Relaxed structures from a DFT study of these cases:
- Pd (Fm-3m)
- pseudomorphic Pd on Os(0001)

They can include metastable forms and reference structures, such as a clean host or a free molecule. Learned potentials proposed many of the starting structures, and made any amorphous part.

Whole layers (Os8Pd), relaxed in r2SCAN+rVV10 with the first 2 atoms held:
9
Lattice="2.7307 0 0 1.3654 2.3649 0 0 0 37.1" pbc="T T F"
Os 0 0 2
Os 2.731 1.577 4.155
Os 0 0 6.302
Os 2.731 1.577 8.468
Os 0 0 10.61
Os 2.731 1.577 12.777
Os 0 0 14.937
Os 2.731 1.577 17.018
Pd 0 0 19.261

Whole layers (Os8Pd), relaxed in r2SCAN+rVV10 with the first 2 atoms held:
9
Lattice="2.7307 0 0 1.3654 2.3649 0 0 0 37.1" pbc="T T F"
Os 0 0 2
Os 2.731 1.577 4.155
Os 0 0 6.301
Os 2.731 1.577 8.468
Os 0 0 10.609
Os 2.731 1.577 12.777
Os 0 0 14.933
Os 2.731 1.577 17.021
Pd 1.365 0.788 19.29

Whole layers (Os8Pd), relaxed in PBEsol with the first 2 atoms held:
9
Lattice="2.7284 0 0 1.3642 2.3629 0 0 0 37.0688" pbc="T T F"
Os 0 0 1.998
Os 2.728 1.575 4.151
Os 1.364 2.362 6.299
Os 2.728 1.574 8.466
Os 1.364 2.361 10.608
Os 2.728 1.573 12.775
Os 1.364 2.36 14.937
Os 2.728 1.573 17.019
Pd 1.364 2.36 19.247

Whole layers (Os8Pd), relaxed in rev-vdW-DF2 with the first 2 atoms held:
9
Lattice="2.7462 0 0 1.3731 2.3783 0 0 0 37.3107" pbc="T T F"
Os 0 0 2.011
Os 2.746 1.585 4.178
Os 0 0 6.338
Os 2.746 1.585 8.518
Os 0 0 10.672
Os 2.746 1.585 12.853
Os 0 0 15.027
Os 2.746 1.585 17.121
Pd 0 0 19.375

Whole layers (Os8Pd), relaxed in RPBE with the first 2 atoms held:
9
Lattice="2.7636 0 0 1.3818 2.3934 0 0 0 37.5471" pbc="T T F"
Os 0 0 2.024
Os 2.764 1.596 4.205
Os 0 0 6.378
Os 2.764 1.596 8.572
Os 0 0 10.738
Os 2.764 1.596 12.933
Os 0 0 15.12
Os 2.764 1.596 17.224
Pd 0 0 19.512

Whole layers (Os8Pd2), relaxed in r2SCAN+rVV10 with the first 2 atoms held:
10
Lattice="2.7307 0 0 1.3654 2.3649 0 0 0 37.1" pbc="T T F"
Os 0 0 2
Os 2.731 1.577 4.155
Os 1.365 2.364 6.3
Os 2.731 1.575 8.467
Os 1.365 2.362 10.611
Os 2.731 1.573 12.771
Os 1.365 2.361 14.933
Os 2.73 1.573 17.031
Pd 1.365 2.361 19.232
Pd 1.365 0.784 21.512

Whole layers (Os8Pd2), relaxed in r2SCAN+rVV10 with the first 2 atoms held:
10
Lattice="2.7307 0 0 1.3654 2.3649 0 0 0 37.1" pbc="T T F"
Os 0 0 2
Os 2.731 1.577 4.155
Os 0 0 6.301
Os 2.731 1.577 8.468
Os 0 0 10.612
Os 2.731 1.577 12.774
Os 0 0 14.936
Os 2.731 1.577 17.032
Pd 0 0 19.24
Pd 2.731 1.577 21.532

Whole layers (Os8Pd2), relaxed in PBEsol with the first 2 atoms held:
10
Lattice="2.7284 0 0 1.3642 2.3629 0 0 0 37.0688" pbc="T T F"
Os 0 0 1.998
Os 2.728 1.575 4.151
Os 1.364 2.363 6.296
Os 2.728 1.575 8.463
Os 1.364 2.362 10.609
Os 2.728 1.574 12.768
Os 1.364 2.362 14.931
Os 2.728 1.574 17.031
Pd 1.364 2.361 19.222
Pd 1.364 0.786 21.485

Whole layers (Os8Pd2), relaxed in rev-vdW-DF2 with the first 2 atoms held:
10
Lattice="2.7462 0 0 1.3731 2.3783 0 0 0 37.3107" pbc="T T F"
Os 0 0 2.011
Os 2.746 1.585 4.178
Os 2.746 0.001 6.336
Os 2.746 1.587 8.517
Os 2.746 0.002 10.675
Os 2.746 1.588 12.848
Os 2.746 0.003 15.024
Os 2.747 1.59 17.135
Pd 2.746 0.006 19.351
Pd 1.374 0.801 21.647

Whole layers (Os8Pd2), relaxed in RPBE with the first 2 atoms held:
10
Lattice="2.7636 0 0 1.3818 2.3934 0 0 0 37.5471" pbc="T T F"
Os 0 0 2.024
Os 2.764 1.596 4.205
Os 1.382 2.393 6.375
Os 2.764 1.594 8.57
Os 1.382 2.392 10.74
Os 2.764 1.593 12.927
Os 1.382 2.39 15.116
Os 2.763 1.592 17.237
Pd 1.381 2.387 19.483
Pd 1.381 0.788 21.829

Whole layers (Os8Pd3), relaxed in r2SCAN+rVV10 with the first 2 atoms held:
11
Lattice="2.7307 0 0 1.3654 2.3649 0 0 0 37.1" pbc="T T F"
Os 0 0 2
Os 2.731 1.577 4.155
Os 1.365 2.364 6.3
Os 2.731 1.575 8.467
Os 1.365 2.362 10.612
Os 2.731 1.573 12.772
Os 1.365 2.361 14.932
Os 2.731 1.571 17.029
Pd 1.365 2.357 19.248
Pd 1.365 0.776 21.523
Pd 2.73 1.563 23.815

Whole layers (Os8Pd3), relaxed in r2SCAN+rVV10 with the first 2 atoms held:
11
Lattice="2.7307 0 0 1.3654 2.3649 0 0 0 37.1" pbc="T T F"
Os 0 0 2
Os 2.731 1.577 4.155
Os 1.365 2.364 6.299
Os 2.731 1.575 8.466
Os 1.366 2.363 10.611
Os 2.731 1.574 12.77
Os 1.366 2.361 14.93
Os 2.731 1.572 17.028
Pd 1.366 2.358 19.244
Pd 1.366 0.778 21.521
Pd 1.366 2.353 23.819

Whole layers (Os8Pd3), relaxed in PBEsol with the first 2 atoms held:
11
Lattice="2.7284 0 0 1.3642 2.3629 0 0 0 37.0688" pbc="T T F"
Os 0 0 1.998
Os 2.728 1.575 4.151
Os 0 0 6.296
Os 2.728 1.576 8.463
Os 2.729 0.001 10.609
Os 2.728 1.577 12.769
Os 2.729 0.002 14.929
Os 2.728 1.578 17.029
Pd 2.729 0.005 19.238
Pd 1.364 0.795 21.502
Pd 2.729 1.585 23.771

Whole layers (Os8Pd3), relaxed in rev-vdW-DF2 with the first 2 atoms held:
11
Lattice="2.7462 0 0 1.3731 2.3783 0 0 0 37.3107" pbc="T T F"
Os 0 0 2.011
Os 2.746 1.585 4.178
Os 1.373 2.378 6.336
Os 2.746 1.585 8.517
Os 1.373 2.377 10.675
Os 2.746 1.583 12.849
Os 1.373 2.376 15.022
Os 2.746 1.583 17.133
Pd 1.373 2.376 19.366
Pd 1.373 0.79 21.659
Pd 2.746 1.582 23.963

Whole layers (Os8Pd3), relaxed in RPBE with the first 2 atoms held:
11
Lattice="2.7636 0 0 1.3818 2.3934 0 0 0 37.5471" pbc="T T F"
Os 0 0 2.024
Os 2.764 1.596 4.205
Os 2.764 0.001 6.375
Os 2.764 1.597 8.569
Os 2.764 0.002 10.738
Os 2.764 1.598 12.926
Os 2.764 0.003 15.112
Os 2.764 1.599 17.232
Pd 2.764 0.006 19.496
Pd 1.382 0.805 21.844
Pd 2.764 1.603 24.203

Whole layers (Os8Pd), relaxed in r2SCAN+rVV10 with the first 2 atoms held:
9
Lattice="2.7307 0 0 1.3654 2.3649 0 0 0 37.1" pbc="T T F"
Os 0 0 2
Os 2.731 1.577 4.155
Os 0 0 6.294
Os 2.731 1.577 8.459
Os 0 0 10.627
Os 2.73 1.577 12.774
Os 2.73 0 14.875
Pd 2.73 1.577 17.161
Os 2.73 0 19.361

Whole layers (Os8Pd), relaxed in r2SCAN+rVV10 with the first 2 atoms held:
9
Lattice="2.7307 0 0 1.3654 2.3649 0 0 0 37.1" pbc="T T F"
Os 0 0 2
Os 2.731 1.577 4.155
Os 0 0 6.292
Os 2.731 1.577 8.461
Os 0 0 10.627
Os 2.731 1.577 12.769
Os 0 0 14.876
Pd 2.731 1.577 17.159
Os 1.365 0.788 19.348

Whole layers (Os8Pd), relaxed in PBEsol with the first 2 atoms held:
9
Lattice="2.7284 0 0 1.3642 2.3629 0 0 0 37.0688" pbc="T T F"
Os 0 0 1.998
Os 2.728 1.575 4.151
Os 0 0 6.289
Os 2.728 1.575 8.458
Os 0 0 10.623
Os 2.728 1.575 12.765
Os 0 0 14.873
Pd 2.728 1.575 17.146
Os 1.364 0.787 19.326

Whole layers (Os8Pd), relaxed in rev-vdW-DF2 with the first 2 atoms held:
9
Lattice="2.7462 0 0 1.3731 2.3783 0 0 0 37.3107" pbc="T T F"
Os 0 0 2.011
Os 2.746 1.585 4.178
Os 0 0 6.329
Os 2.746 1.585 8.511
Os 1.373 2.378 10.69
Os 2.746 1.585 12.846
Os 1.373 2.378 14.967
Pd 2.746 1.585 17.262
Os 1.373 0.793 19.465

Whole layers (Os8Pd), relaxed in RPBE with the first 2 atoms held:
9
Lattice="2.7636 0 0 1.3818 2.3934 0 0 0 37.5471" pbc="T T F"
Os 0 0 2.024
Os 2.764 1.596 4.205
Os 1.382 2.392 6.366
Os 2.764 1.594 8.561
Os 1.382 2.391 10.753
Os 2.764 1.592 12.922
Os 1.382 2.39 15.051
Pd 2.764 1.591 17.382
Os 1.382 0.793 19.609
